Relaxed structures: Cmcm HfSi2(001) on R-3c LaAlO3(10-14)

3 cells of HfSi2(001) on 2 of LaAlO3(10-14), with [3-10] along [3-2-1-1]; the film is strained by +4.0% and −2.3% in the plane and −0.1% along its normal. The learned potential PET-MAD placed the film on the substrate, for up to three pairs of terminations. DFT then relaxed up to 6 Å on each side of the interface, with the rest of the substrate held and the rest of the film rigid, and the same atoms of each slab alone.

The interface (28 Al, 21 Hf, 28 La, 84 O and 42 Si atoms), relaxed in r2SCAN+rVV10:
203
Lattice="5.3496 7.5583 0 -5.3496 7.5583 0 0 0 44.8" pbc="T T F"
O 1.676 3.75 6.811
O -1.681 7.53 6.813
O 3.669 7.53 6.813
O 1.676 11.308 6.811
O 0.037 1.844 7.785
La -2.667 5.625 7.761
O -0.035 5.625 7.782
La 2.683 5.625 7.761
La -2.683 9.402 7.761
O 0.037 9.402 7.785
La 2.666 9.402 7.761
O -0.035 13.184 7.782
Al 0.211 3.741 7.902
Al -0.212 7.52 7.903
Al 5.137 7.52 7.903
Al 0.211 11.3 7.902
O -1.443 3.704 8.912
O -3.909 7.483 8.916
O 1.441 7.483 8.916
O -1.443 11.263 8.912
O 1.188 3.781 9.411
O -1.19 7.56 9.413
O 4.159 7.56 9.413
O 1.188 11.339 9.411
La 0.007 1.851 10.515
O -2.597 5.632 10.489
La -0.008 5.63 10.515
O 2.753 5.633 10.489
Al -2.677 7.523 10.495
Al 2.672 7.523 10.495
O -2.752 9.413 10.489
La 0.007 9.409 10.515
O 2.598 9.413 10.489
Al -2.673 11.302 10.494
Al 2.676 11.302 10.494
La -0.008 13.188 10.515
O -1.222 3.674 11.708
O -4.128 7.453 11.709
O 1.222 7.453 11.709
O -1.222 11.232 11.708
O 1.469 3.824 11.976
O -1.47 7.603 11.976
O 3.88 7.603 11.976
O 1.469 11.382 11.976
O 0.15 1.861 13.17
Al 0 3.75 13.17
La -2.675 5.64 13.17
O -0.151 5.64 13.17
La 2.675 5.64 13.17
Al 0 7.529 13.17
La -2.675 9.419 13.17
O 0.15 9.419 13.17
La 2.675 9.419 13.17
Al 0 11.309 13.17
O -0.151 13.198 13.17
Al 0 15.088 13.17
O -1.413 3.647 14.43
O -3.937 7.427 14.43
O 1.413 7.427 14.43
O -1.413 11.206 14.43
O 1.262 3.86 14.58
O -1.262 7.64 14.58
O 4.087 7.64 14.58
O 1.262 11.419 14.58
La 0 1.868 15.84
O -2.524 5.647 15.84
La 0 5.647 15.84
O 2.825 5.647 15.84
Al -2.675 7.537 15.84
Al 2.675 7.537 15.84
O -2.825 9.426 15.84
La 0 9.426 15.84
O 2.524 9.426 15.84
Al -2.675 11.316 15.84
Al 2.675 11.316 15.84
La 0 13.205 15.84
O -1.262 3.655 17.099
O -4.087 7.434 17.099
O 1.262 7.434 17.099
O -1.262 11.213 17.099
O 1.413 3.868 17.25
O -1.413 7.647 17.25
O 3.937 7.647 17.25
O 1.413 11.426 17.25
O 0.15 1.875 18.509
Al 0 3.765 18.509
La -2.675 5.654 18.509
O -0.151 5.654 18.509
La 2.675 5.654 18.509
Al 0 7.544 18.509
La -2.675 9.434 18.509
O 0.15 9.433 18.509
La 2.675 9.434 18.509
Al 0 11.323 18.509
O -0.151 13.213 18.509
Al 0 15.102 18.509
O -1.437 3.698 19.741
O 1.455 7.438 19.713
O -3.889 7.451 19.723
O -1.444 11.252 19.747
O 1.236 3.855 19.97
O -1.22 7.62 19.982
O 4.132 7.622 19.985
O 1.225 11.432 19.975
La -0.006 5.665 21.128
O 2.543 9.447 21.1
La 0.012 1.862 21.188
O -2.56 5.645 21.215
O 2.765 5.682 21.207
Al -2.682 7.558 21.192
Al 2.654 7.594 21.176
O -2.77 9.436 21.167
La -0.006 9.483 21.202
Al -2.671 11.313 21.204
Al 2.676 11.298 21.184
La -0.013 13.216 21.173
O -4.162 7.48 22.308
O 1.19 7.563 22.311
O -1.265 3.617 22.378
O -1.227 11.293 22.376
O 1.477 3.793 22.73
O -1.497 7.643 22.746
O 3.845 7.712 22.785
O 1.441 11.353 22.769
O -0.073 5.641 23.627
Al -0.079 3.739 23.717
Al 0.058 7.551 23.718
O 0.167 1.872 23.832
La -2.632 5.585 23.829
La 2.646 5.741 23.783
Al -5.175 7.555 23.812
O -0.131 13.271 23.788
O 0.026 9.479 23.873
Al -0.158 11.379 23.87
La -2.665 9.423 24.034
La 2.621 9.444 24.1
O -3.59 7.381 24.89
O 1.354 7.402 24.931
O -1.722 11.406 24.981
O -1.306 3.792 25.058
Si 3.132 4.574 26.565
Si -1.051 4.685 26.564
Si 0.98 12.156 26.719
Hf 0.981 6.846 26.905
Hf -2.727 6.97 26.934
Si 0.82 1.512 27.047
Si -0.917 8.994 27.016
Hf 4.52 6.888 27.137
Si 2.801 8.996 27.131
Hf 0.926 3.752 28.518
Si 2.695 5.974 28.734
Si -0.87 6.05 28.702
Si -2.659 9.045 28.713
Si 0.919 8.988 28.685
Hf -0.84 11.199 28.711
Hf 2.721 11.233 28.716
Si 0.969 13.491 28.727
Si -0.838 1.509 28.788
Si -0.832 4.537 30.529
Si 2.694 4.5 30.541
Si 0.947 1.517 30.571
Hf -2.638 6.87 30.578
Hf 0.926 6.873 30.583
Hf 4.501 6.868 30.553
Si -0.862 9.055 30.558
Si 2.702 9.057 30.584
Si 0.938 12.039 30.574
Si -0.851 1.481 32.392
Hf 0.932 3.638 32.392
Si -0.852 6.048 32.392
Si 2.715 6.048 32.392
Si -2.635 9.04 32.392
Si 0.932 9.04 32.392
Hf -0.851 11.196 32.392
Hf 2.715 11.196 32.392
Si 0.931 13.606 32.392
Si 0.933 1.506 34.182
Si -0.85 4.442 34.21
Si 2.716 4.442 34.21
Hf -2.634 6.902 34.196
Hf 0.932 6.902 34.196
Hf 4.498 6.902 34.196
Si -0.85 9.064 34.182
Si 2.716 9.064 34.182
Si 0.933 12 34.21
Si -0.85 5.969 36.001
Si 2.716 5.969 36.001
Si 0.933 13.528 36.001
Si -0.85 1.503 36.054
Hf 0.933 3.683 36.117
Si -2.633 9.061 36.054
Si 0.934 9.061 36.054
Hf -0.85 11.241 36.117
Hf 2.716 11.241 36.117
Si 0.937 1.429 37.738
Hf -2.633 6.887 37.705
Hf 0.933 6.887 37.705
Hf 4.499 6.887 37.705
Si -0.846 8.987 37.738
Si 2.721 8.987 37.738
Si -0.847 4.774 38.026
Si 2.719 4.774 38.026
Si 0.936 12.332 38.026

The strained slab of Cmcm HfSi2(001) alone (21 Hf and 42 Si atoms), relaxed in r2SCAN+rVV10:
63
Lattice="5.3496 7.5583 0 -5.3496 7.5583 0 0 0 25.6" pbc="T T F"
Si -0.843 4.767 7.169
Si 2.724 4.767 7.169
Si 0.941 12.325 7.17
Si 0.941 1.42 7.389
Si -0.842 8.978 7.389
Si 2.724 8.978 7.389
Hf -2.626 6.855 7.458
Hf 0.941 6.855 7.458
Hf 4.507 6.855 7.458
Si -0.842 1.467 9.102
Hf 0.941 3.669 9.056
Si -2.626 9.025 9.102
Si 0.941 9.025 9.102
Hf -0.842 11.227 9.056
Hf 2.724 11.227 9.056
Si -0.842 5.995 9.181
Si 2.724 5.995 9.181
Si 0.941 13.553 9.181
Si 0.941 1.497 10.949
Si -0.842 9.055 10.949
Si 2.724 9.055 10.949
Si -0.842 4.471 10.967
Si 2.724 4.471 10.967
Hf -2.626 6.871 10.986
Hf 0.941 6.871 10.986
Hf 4.507 6.871 10.986
Si 0.941 12.029 10.967
Si -0.843 1.459 12.802
Hf 0.941 3.615 12.802
Si -0.843 6.025 12.802
Si 2.723 6.025 12.802
Si -2.626 9.017 12.802
Si 0.941 9.017 12.802
Hf -0.842 11.174 12.802
Hf 2.724 11.174 12.802
Si 0.94 13.583 12.802
Si 0.942 1.483 14.592
Si -0.842 4.419 14.62
Si 2.725 4.419 14.62
Hf -2.626 6.879 14.605
Hf 0.941 6.879 14.605
Hf 4.507 6.879 14.605
Si -0.841 9.041 14.592
Si 2.725 9.041 14.592
Si 0.942 11.978 14.62
Si -0.841 5.947 16.411
Si 2.725 5.947 16.411
Si 0.942 13.505 16.411
Si -0.841 1.48 16.463
Hf 0.942 3.66 16.527
Si -2.624 9.039 16.463
Si 0.942 9.039 16.463
Hf -0.841 11.219 16.527
Hf 2.725 11.219 16.527
Si 0.946 1.406 18.148
Hf -2.625 6.864 18.114
Hf 0.942 6.864 18.114
Hf 4.508 6.864 18.114
Si -0.837 8.965 18.148
Si 2.729 8.965 18.148
Si -0.838 4.752 18.436
Si 2.728 4.752 18.436
Si 0.945 12.31 18.436

The interface (28 Al, 21 Hf, 28 La, 84 O and 42 Si atoms), relaxed in r2SCAN+rVV10:
203
Lattice="5.3496 7.5583 0 -5.3496 7.5583 0 0 0 44.8" pbc="T T F"
O -1.018 3.742 6.784
O -1.034 7.544 6.827
O 4.316 7.544 6.827
O -1.018 11.3 6.784
La -0.081 5.641 7.749
O -2.865 9.429 7.691
O 2.484 9.429 7.691
La -0.081 13.2 7.749
La -0.058 1.87 7.785
O -2.747 5.635 7.751
O 2.603 5.635 7.751
La -0.058 9.429 7.785
Al -2.509 3.738 7.874
Al -2.529 7.549 7.896
Al 2.821 7.549 7.896
Al -2.509 11.296 7.874
O 1.307 3.794 9.049
O -4.1 7.492 8.973
O 1.249 7.492 8.973
O 1.307 11.352 9.049
O -1.415 3.668 9.3
O -1.415 11.227 9.3
O -1.477 7.611 9.367
O 3.873 7.611 9.367
O 0.126 1.863 10.509
Al -0.006 3.751 10.49
La -2.703 5.626 10.488
O -0.09 5.645 10.47
La 2.647 5.626 10.488
Al 0.007 7.535 10.489
La -2.703 9.438 10.534
O 0.126 9.421 10.509
La 2.646 9.438 10.534
Al -0.006 11.309 10.49
O -0.09 13.204 10.47
Al 0.007 15.094 10.489
O -3.915 7.44 11.731
O 1.434 7.44 11.731
O -1.338 3.67 11.845
O 1.331 3.849 11.834
O -1.338 11.229 11.845
O 1.331 11.407 11.834
O -1.226 7.619 11.952
O 4.123 7.619 11.952
La 0 1.868 13.165
O -2.524 5.647 13.165
La 0 5.647 13.165
O 2.825 5.647 13.165
Al -2.675 7.537 13.165
Al 2.675 7.537 13.165
O -2.825 9.426 13.165
La 0 9.426 13.165
O 2.524 9.426 13.165
Al -2.675 11.316 13.165
Al 2.675 11.316 13.165
La 0 13.205 13.165
O -1.262 3.655 14.425
O -4.087 7.434 14.425
O 1.262 7.434 14.425
O -1.262 11.213 14.425
O 1.413 3.868 14.575
O -1.413 7.647 14.575
O 3.937 7.647 14.575
O 1.413 11.426 14.575
O 0.15 1.875 15.835
Al 0 3.765 15.835
La -2.675 5.654 15.835
O -0.151 5.654 15.835
La 2.675 5.654 15.835
Al 0 7.544 15.835
La -2.675 9.434 15.835
O 0.15 9.433 15.835
La 2.675 9.434 15.835
Al 0 11.323 15.835
O -0.151 13.213 15.835
Al 0 15.102 15.835
O -1.413 3.662 17.095
O -3.937 7.441 17.095
O 1.413 7.441 17.095
O -1.413 11.22 17.095
O 1.262 3.875 17.245
O -1.262 7.654 17.245
O 4.087 7.654 17.245
O 1.262 11.433 17.245
La 0 1.882 18.504
O -2.524 5.662 18.504
La 0 5.662 18.504
O 2.825 5.662 18.504
Al -2.675 7.551 18.504
Al 2.675 7.551 18.504
O -2.825 9.441 18.504
La 0 9.441 18.504
O 2.524 9.441 18.504
Al -2.675 11.33 18.504
Al 2.675 11.33 18.504
La 0 13.22 18.504
O -1.252 3.652 19.748
O -1.238 11.203 19.744
O -1.347 7.675 19.833
O 4.016 7.687 19.837
O -4.014 7.465 19.856
O 1.343 7.463 19.856
O 1.441 3.866 19.964
O 1.43 11.426 19.954
O -0.162 5.662 21.075
La 2.67 9.411 21.127
La -2.666 9.463 21.103
O -0.129 13.223 21.14
O 0.164 1.913 21.215
Al -0.002 3.821 21.181
La -2.691 5.675 21.161
Al -0.016 7.513 21.176
Al 5.314 7.54 21.194
O 0.159 9.427 21.203
Al -0.009 11.351 21.197
La 2.648 5.69 21.277
O -1.425 3.701 22.383
O -1.401 7.627 22.401
O 3.904 7.63 22.41
O -1.457 11.262 22.366
O -4.152 7.466 22.647
O 1.224 7.343 22.68
O 1.162 11.43 22.721
O 1.187 4.024 22.78
Al -2.652 3.763 23.691
O -2.65 5.67 23.739
Al -2.663 7.581 23.662
O 2.474 9.438 23.685
O -2.893 9.487 23.663
La -0.014 1.989 23.761
La -0.012 9.342 23.784
Al -2.557 11.329 23.812
O 2.861 5.654 23.912
Al 2.781 7.576 23.887
La -0.027 13.247 24.075
La -0.133 5.707 24.185
O 4.417 7.753 24.918
O -1.534 7.728 25.004
O -1.042 11.177 25.009
O -1.538 3.677 25.102
Si -2.019 2.931 26.631
Si -0.568 10.527 26.638
Si 1.296 2.817 26.72
Hf -2.078 8.185 26.907
Si -4.004 6.094 26.988
Hf 4.818 8.148 26.95
Si 3.009 6.085 27.104
Hf 1.392 8.338 27.12
Si -0.259 6.095 27.18
Hf 1.38 11.421 28.582
Si -2.194 6.068 28.692
Si -3.987 9.09 28.716
Hf -2.213 11.416 28.693
Si -0.414 13.617 28.717
Hf -0.404 3.864 28.762
Si -0.413 9.141 28.776
Si 3.174 9.156 28.79
Si 1.387 6.092 28.853
Si -3.979 6.028 30.55
Hf -0.411 0.674 30.607
Si 1.375 3.023 30.589
Si -0.432 6.056 30.621
Si 3.183 6.052 30.616
Hf -2.197 8.238 30.588
Hf 1.374 8.244 30.625
Si -0.398 10.616 30.577
Si 3.139 10.616 30.596
Hf -0.409 3.917 32.427
Si -2.193 6.073 32.427
Si 1.374 6.073 32.427
Si -3.976 9.065 32.427
Si -0.41 9.065 32.427
Si 3.156 9.065 32.427
Hf -2.192 11.475 32.427
Hf 1.374 11.475 32.427
Si -0.409 13.631 32.427
Hf -0.409 0.653 34.23
Si -2.192 3.113 34.245
Si 1.375 3.113 34.245
Si -3.974 6.049 34.217
Si -0.408 6.049 34.217
Si 3.158 6.049 34.217
Hf -2.193 8.211 34.23
Hf 1.374 8.211 34.23
Si -0.408 10.671 34.245
Si -3.975 9.143 36.036
Si -0.408 9.143 36.036
Si 3.158 9.143 36.036
Si -2.191 6.051 36.089
Si 1.376 6.051 36.089
Si -0.408 13.61 36.089
Hf -0.408 3.872 36.152
Hf -2.191 11.43 36.152
Hf 1.375 11.43 36.152
Hf -0.408 0.668 37.739
Hf -2.191 8.226 37.739
Hf 1.375 8.226 37.739
Si -3.97 6.126 37.773
Si -0.404 6.126 37.773
Si 3.162 6.126 37.773
Si 1.378 2.781 38.061
Si -0.405 10.339 38.061
Si 3.161 10.339 38.061

The interface (28 Al, 21 Hf, 28 La, 84 O and 42 Si atoms), relaxed in r2SCAN+rVV10:
203
Lattice="5.3496 7.5583 0 -5.3496 7.5583 0 0 0 44.8" pbc="T T F"
O -1.698 3.746 6.804
O -3.656 7.523 6.802
O 1.693 7.523 6.802
O -1.698 11.304 6.804
O 0.055 1.879 7.765
La -2.665 5.663 7.768
O -0.053 5.656 7.767
La 2.684 5.663 7.768
La -2.685 9.445 7.769
O 0.055 9.438 7.765
La 2.665 9.445 7.769
O -0.053 13.215 7.767
Al -0.221 3.759 7.889
Al -5.129 7.539 7.888
Al 0.22 7.539 7.888
Al -0.221 11.318 7.889
O -1.42 7.592 8.946
O 3.93 7.592 8.946
O 1.417 3.813 8.951
O 1.417 11.371 8.951
O -1.21 3.696 9.378
O -4.142 7.476 9.377
O 1.208 7.476 9.377
O -1.21 11.254 9.378
La 0.002 1.863 10.517
O -2.57 5.645 10.493
La -0.003 5.641 10.518
O 2.78 5.645 10.493
Al -2.69 7.532 10.5
Al 2.66 7.532 10.5
O -2.779 9.423 10.495
La 0.002 9.421 10.517
O 2.571 9.423 10.495
Al -2.66 11.311 10.501
Al 2.689 11.311 10.501
La -0.003 13.2 10.518
O 1.296 3.838 11.793
O -1.294 7.617 11.79
O 4.055 7.617 11.79
O 1.296 11.396 11.793
O -1.391 3.661 11.9
O -3.958 7.439 11.902
O 1.392 7.439 11.902
O -1.391 11.219 11.9
O 0.15 1.861 13.176
Al 0 3.75 13.176
La -2.675 5.64 13.176
O -0.151 5.64 13.176
La 2.675 5.64 13.176
Al 0 7.529 13.176
La -2.675 9.419 13.176
O 0.15 9.419 13.176
La 2.675 9.419 13.176
Al 0 11.309 13.176
O -0.151 13.198 13.176
Al 0 15.088 13.176
O -1.413 3.647 14.435
O -3.937 7.427 14.435
O 1.413 7.427 14.435
O -1.413 11.206 14.435
O 1.262 3.86 14.585
O -1.262 7.64 14.585
O 4.087 7.64 14.585
O 1.262 11.419 14.585
La 0 1.868 15.845
O -2.524 5.647 15.845
La 0 5.647 15.845
O 2.825 5.647 15.845
Al -2.675 7.537 15.845
Al 2.675 7.537 15.845
O -2.825 9.426 15.845
La 0 9.426 15.845
O 2.524 9.426 15.845
Al -2.675 11.316 15.845
Al 2.675 11.316 15.845
La 0 13.205 15.845
O -1.262 3.655 17.105
O -4.087 7.434 17.105
O 1.262 7.434 17.105
O -1.262 11.213 17.105
O 1.413 3.868 17.255
O -1.413 7.647 17.255
O 3.937 7.647 17.255
O 1.413 11.426 17.255
O 0.15 1.875 18.515
Al 0 3.765 18.515
La -2.675 5.654 18.515
O -0.151 5.654 18.515
La 2.675 5.654 18.515
Al 0 7.544 18.515
La -2.675 9.434 18.515
O 0.15 9.433 18.515
La 2.675 9.434 18.515
Al 0 11.323 18.515
O -0.151 13.213 18.515
Al 0 15.102 18.515
O 1.362 3.895 19.809
O -1.336 7.626 19.846
O 4 7.631 19.845
O 1.37 11.439 19.819
O -1.308 3.683 19.898
O -4.033 7.421 19.885
O 1.331 7.439 19.878
O -1.304 11.235 19.901
La 0.005 5.657 21.127
O -2.835 9.423 21.09
La -0.007 1.837 21.212
O 2.79 5.628 21.212
O -2.533 5.67 21.224
Al -2.657 7.576 21.188
Al 2.693 7.558 21.207
O 2.555 9.436 21.171
La 0.006 9.467 21.202
Al -2.711 11.277 21.179
Al 2.65 11.317 21.197
La -0.006 13.223 21.184
O 1.225 3.752 22.366
O 4.081 7.6 22.434
O -1.319 7.742 22.446
O 1.218 11.414 22.366
O -1.464 3.654 22.711
O -3.954 7.498 22.718
O 1.43 7.499 22.675
O -1.473 11.146 22.746
O -0.096 5.676 23.631
Al 0.06 3.768 23.733
Al -0.089 7.578 23.728
La 2.65 5.569 23.783
La -2.637 5.738 23.825
O 0.199 9.438 23.844
Al 0.181 11.319 23.847
O -0.148 13.161 23.809
O 0.042 1.833 23.895
Al 5.178 7.495 23.893
La 2.686 9.453 24.021
La -2.734 9.435 24.099
O 1.788 11.501 24.912
O 1.346 3.932 24.953
O 3.597 7.473 25.003
O -1.303 7.532 25.083
Si -1.059 6.638 26.577
Si 3.104 6.747 26.579
Si -4.373 6.732 26.724
Hf -2.73 4.352 26.939
Hf 0.972 4.479 26.918
Si -0.924 2.325 27.024
Si 0.805 9.814 27.053
Si -2.567 9.879 27.136
Hf -0.845 11.992 27.134
Hf 0.916 7.574 28.529
Si 0.908 2.336 28.696
Si -0.881 5.277 28.713
Si 2.687 5.348 28.744
Hf -2.64 7.648 28.728
Hf 4.5 7.68 28.719
Si 2.683 9.835 28.72
Si 0.956 12.945 28.73
Si -0.853 9.816 28.793
Si -0.842 6.788 30.539
Si 2.685 6.822 30.55
Si -0.874 2.268 30.565
Hf -2.649 4.453 30.586
Hf 0.916 4.451 30.592
Si -4.424 6.838 30.581
Si -2.658 9.825 30.594
Si 0.936 9.806 30.575
Hf -0.859 12.013 30.561
Si 0.921 2.283 32.4
Si -0.862 5.275 32.4
Si 2.704 5.276 32.4
Hf -2.645 7.685 32.4
Hf 0.922 7.685 32.4
Hf 4.488 7.685 32.4
Si -0.862 9.841 32.4
Si 2.705 9.841 32.4
Si 0.921 12.834 32.4
Si -0.86 2.259 34.191
Hf -2.645 4.421 34.204
Hf 0.921 4.421 34.204
Si -4.427 6.881 34.218
Si -0.861 6.881 34.218
Si 2.706 6.881 34.218
Si -2.644 9.817 34.191
Si 0.923 9.817 34.191
Hf -0.862 11.98 34.204
Si -0.861 5.354 36.01
Si 2.706 5.354 36.01
Si 0.923 12.912 36.01
Si 0.923 2.262 36.062
Hf -2.644 7.64 36.126
Hf 0.923 7.64 36.126
Hf 4.489 7.64 36.126
Si -0.86 9.82 36.062
Si 2.706 9.82 36.062
Si -0.856 2.336 37.746
Hf -2.644 4.436 37.713
Hf 0.923 4.436 37.713
Si -2.64 9.894 37.746
Si 0.927 9.894 37.746
Hf -0.861 11.994 37.713
Si -4.424 6.549 38.034
Si -0.858 6.549 38.034
Si 2.709 6.549 38.034
